Relaxed structures: F-43m GaAs(110) on P63/mmc MgMoN2(10-12)

3 cells of GaAs(110) on 2 of MgMoN2(10-12), with [001] along [1-210]; the film is strained by +2.9% and −2.8% in the plane and −0.5% along its normal. The learned potential PET-MAD placed the film on the substrate, for up to three pairs of terminations. DFT then relaxed up to 6 Å on each side of the interface, with the rest of the substrate held and the rest of the film rigid, and the same atoms of each slab alone.

The interface (36 As, 36 Ga, 40 Mg, 40 Mo and 80 N atoms), relaxed in r2SCAN+rVV10:
232
Lattice="5.8126 0 0 0 11.6483 0 0 0 60.48" pbc="T T F"
N 1.452 8.853 7.042
N 4.358 8.853 7.042
N 0 0.19 8.02
N 2.906 0.19 8.02
Mo 1.456 10.308 8.032
Mo 4.362 10.308 8.032
Mg 0 7.703 8.106
Mg 2.906 7.703 8.106
Mg 1.454 1.771 8.192
Mg 4.36 1.771 8.192
N 0.001 3.385 8.385
N 2.908 3.385 8.385
Mo 1.46 4.795 8.805
Mo 4.366 4.795 8.805
N 0 9.605 9.357
N 2.907 9.605 9.357
N 1.455 6.783 9.511
N 4.362 6.783 9.511
Mo 0.002 11.52 10.251
Mo 2.908 11.52 10.251
N 1.455 1.378 10.382
N 4.362 1.378 10.382
Mg 0.003 2.894 10.548
Mg 2.909 2.894 10.548
Mg 1.454 8.72 10.566
Mg 4.361 8.72 10.566
N 1.455 4.501 10.736
N 4.361 4.501 10.736
Mo 0.002 6.049 10.909
Mo 2.908 6.049 10.909
N 1.453 10.711 11.533
N 4.359 10.711 11.533
N 0.001 7.923 11.889
N 2.908 7.923 11.889
Mo 1.453 0.941 12.449
Mo 4.359 0.941 12.449
N 0 2.469 12.638
N 2.906 2.469 12.638
Mg 1.453 4.035 12.818
Mg 4.359 4.035 12.818
Mg 0 9.859 12.818
Mg 2.906 9.859 12.818
N 0 5.6 12.998
N 2.906 5.6 12.998
Mo 1.453 7.128 13.197
Mo 4.359 7.128 13.197
N 0 0.138 13.755
N 2.906 0.138 13.755
N 1.453 9.018 14.151
N 4.359 9.018 14.151
Mo 0 2.029 14.71
Mo 2.906 2.029 14.71
N 1.453 3.557 14.908
N 4.359 3.557 14.908
Mg 0 5.122 15.088
Mg 2.906 5.122 15.088
Mg 1.453 10.946 15.088
Mg 4.359 10.946 15.088
N 1.453 6.688 15.268
N 4.359 6.688 15.268
Mo 0 8.216 15.466
Mo 2.906 8.216 15.466
N 1.453 1.226 16.025
N 4.359 1.226 16.025
N 0 10.106 16.421
N 2.906 10.106 16.421
Mo 1.453 3.116 16.979
Mo 4.359 3.116 16.979
N 0 4.644 17.177
N 2.906 4.644 17.177
Mg 0 0.386 17.358
Mg 2.906 0.386 17.358
Mg 1.453 6.21 17.358
Mg 4.359 6.21 17.358
N 0 7.775 17.538
N 2.906 7.775 17.538
Mo 1.453 9.303 17.736
Mo 4.359 9.303 17.736
N 0 2.314 18.294
N 2.906 2.314 18.294
N 1.453 11.194 18.691
N 4.359 11.194 18.691
Mo 0 4.204 19.249
Mo 2.906 4.204 19.249
N 1.453 5.732 19.447
N 4.359 5.732 19.447
Mg 1.453 1.473 19.628
Mg 4.359 1.473 19.628
Mg 0 7.298 19.628
Mg 2.906 7.298 19.628
N 1.453 8.863 19.808
N 4.359 8.863 19.808
Mo 0 10.391 20.006
Mo 2.906 10.391 20.006
N 1.453 3.401 20.564
N 4.359 3.401 20.564
N 0 0.633 20.961
N 2.906 0.633 20.961
Mo 1.453 5.292 21.519
Mo 4.359 5.292 21.519
N 0 6.82 21.717
N 2.906 6.82 21.717
Mg 0 2.561 21.897
Mg 2.906 2.561 21.897
Mg 1.453 8.385 21.897
Mg 4.359 8.385 21.897
N 0 9.951 22.078
N 2.906 9.951 22.078
Mo 1.453 11.479 22.276
Mo 4.359 11.479 22.276
N 0 4.489 22.834
N 2.906 4.489 22.834
N 1.453 1.721 23.23
N 4.359 1.721 23.23
Mo 0 6.38 23.789
Mo 2.906 6.38 23.789
N 1.453 7.908 23.987
N 4.359 7.908 23.987
Mg 1.453 3.649 24.167
Mg 4.359 3.649 24.167
Mg 0 9.473 24.167
Mg 2.906 9.473 24.167
N 1.453 11.039 24.34
N 4.359 11.041 24.343
Mo 0.002 0.916 24.533
Mo 2.903 0.916 24.533
N 1.452 5.587 25.102
N 4.359 5.584 25.104
N 0.007 2.808 25.472
N 2.898 2.803 25.472
Mo 1.456 7.461 26.079
Mo 4.35 7.466 26.076
N 0.001 9.005 26.256
N 2.902 9.004 26.262
Mg 0.015 4.764 26.446
Mg 2.897 4.761 26.438
Mg 1.462 10.601 26.454
Mg 4.347 10.6 26.469
N 0.006 0.48 26.602
N 2.899 0.485 26.606
Mo 1.45 2.005 26.787
Mo 4.359 1.997 26.757
N 2.895 6.695 27.446
N 5.803 6.722 27.431
N 1.475 3.898 27.743
N 4.356 3.888 27.695
Mo 5.801 8.662 28.223
Mo 2.865 8.621 28.281
N 1.454 10.059 28.572
N 4.393 10.072 28.578
Mg 0.001 0.033 28.788
N 4.354 1.586 28.773
Mg 4.329 5.812 28.762
N 1.445 1.641 28.892
Mg 1.452 5.88 28.906
Mg 2.894 11.636 28.901
Mo 2.934 3.073 28.965
Mo 5.761 3.145 29.008
N 5.792 4.887 29.923
N 2.846 4.733 29.961
As 3.667 7.738 30.944
Ga 5.093 2.051 31.316
As 3.536 0.115 31.436
Ga 5.114 5.667 31.506
As 3.367 3.966 31.589
Ga 4.781 9.75 31.672
Ga 2.273 7.826 33.151
As 0.753 9.751 33.316
Ga 2.133 0.125 33.4
As 0.561 1.989 33.431
As 0.677 5.995 33.438
Ga 1.915 3.949 33.506
As 3.549 3.962 35.347
As 3.54 7.859 35.294
Ga 5.07 9.751 35.32
As 3.554 0.031 35.382
Ga 4.969 1.988 35.397
Ga 4.994 5.936 35.377
Ga 2.116 0.069 37.338
As 0.647 2.011 37.338
Ga 2.116 3.951 37.338
As 0.647 5.894 37.338
Ga 2.116 7.834 37.338
As 0.647 9.776 37.338
As 3.554 0.07 39.326
Ga 5.022 2.01 39.326
As 3.554 3.952 39.326
Ga 5.022 5.893 39.326
As 3.554 7.835 39.326
Ga 5.022 9.776 39.326
Ga 2.116 0.069 41.314
As 0.647 2.011 41.314
Ga 2.116 3.951 41.314
As 0.647 5.894 41.314
Ga 2.116 7.834 41.314
As 0.647 9.776 41.314
As 3.554 0.07 43.302
Ga 5.022 2.01 43.302
As 3.554 3.952 43.302
Ga 5.022 5.893 43.302
As 3.554 7.835 43.302
Ga 5.022 9.776 43.302
Ga 2.116 0.069 45.291
As 0.647 2.011 45.291
Ga 2.116 3.951 45.291
As 0.647 5.894 45.291
Ga 2.116 7.834 45.291
As 0.647 9.776 45.291
As 3.554 0.07 47.279
Ga 5.022 2.01 47.279
As 3.554 3.952 47.279
Ga 5.022 5.893 47.279
As 3.554 7.835 47.279
Ga 5.022 9.776 47.279
Ga 2.102 0.068 49.249
Ga 2.102 3.951 49.249
Ga 2.102 7.833 49.249
As 0.622 2.01 49.281
As 0.622 5.892 49.281
As 0.622 9.775 49.281
As 3.567 0.064 51.235
As 3.567 3.947 51.235
As 3.567 7.83 51.235
Ga 5.04 2.006 51.339
Ga 5.04 5.888 51.339
Ga 5.04 9.771 51.339
Ga 1.71 0.059 52.785
Ga 1.71 3.942 52.785
Ga 1.71 7.825 52.785
As 0.481 2 53.471
As 0.481 5.883 53.471
As 0.481 9.766 53.471

The strained slab of F-43m GaAs(110) alone (36 As and 36 Ga atoms), relaxed in r2SCAN+rVV10:
72
Lattice="5.8126 0 0 0 11.6483 0 0 0 35.84" pbc="T T F"
As 3.349 0.028 6.758
As 3.348 3.91 6.757
As 3.348 7.793 6.759
Ga 4.577 1.97 7.442
Ga 4.576 5.852 7.442
Ga 4.575 9.735 7.443
Ga 2.096 0.032 8.889
Ga 2.097 3.915 8.889
Ga 2.095 7.798 8.889
As 0.621 1.974 8.991
As 0.62 5.856 8.991
As 0.621 9.739 8.991
As 3.493 0.037 10.947
As 3.494 3.919 10.947
As 3.493 7.803 10.947
Ga 4.974 1.978 10.979
Ga 4.974 5.861 10.979
Ga 4.974 9.744 10.979
Ga 2.078 0.037 12.95
As 0.609 1.98 12.95
Ga 2.078 3.92 12.95
As 0.609 5.862 12.95
Ga 2.078 7.803 12.95
As 0.609 9.745 12.95
As 3.516 0.038 14.938
Ga 4.984 1.979 14.938
As 3.516 3.921 14.938
Ga 4.984 5.861 14.938
As 3.516 7.804 14.938
Ga 4.984 9.744 14.938
Ga 2.078 0.037 16.926
As 0.609 1.98 16.926
Ga 2.078 3.92 16.926
As 0.609 5.862 16.926
Ga 2.078 7.803 16.926
As 0.609 9.745 16.926
As 3.516 0.038 18.914
Ga 4.984 1.979 18.914
As 3.516 3.921 18.914
Ga 4.984 5.861 18.914
As 3.516 7.804 18.914
Ga 4.984 9.744 18.914
Ga 2.078 0.037 20.902
As 0.609 1.98 20.902
Ga 2.078 3.92 20.902
As 0.609 5.862 20.902
Ga 2.078 7.803 20.902
As 0.609 9.745 20.902
As 3.516 0.038 22.891
Ga 4.984 1.979 22.891
As 3.516 3.921 22.891
Ga 4.984 5.861 22.891
As 3.516 7.804 22.891
Ga 4.984 9.744 22.891
Ga 2.064 0.036 24.861
As 0.584 1.978 24.893
Ga 2.064 3.919 24.861
As 0.584 5.861 24.893
Ga 2.064 7.802 24.861
As 0.584 9.744 24.893
As 3.529 0.033 26.847
As 3.529 3.915 26.847
As 3.529 7.798 26.847
Ga 5.002 1.974 26.951
Ga 5.002 5.857 26.951
Ga 5.002 9.74 26.951
Ga 1.672 0.028 28.396
Ga 1.672 3.911 28.396
Ga 1.672 7.794 28.396
As 0.444 1.969 29.083
As 0.444 5.852 29.083
As 0.444 9.735 29.083
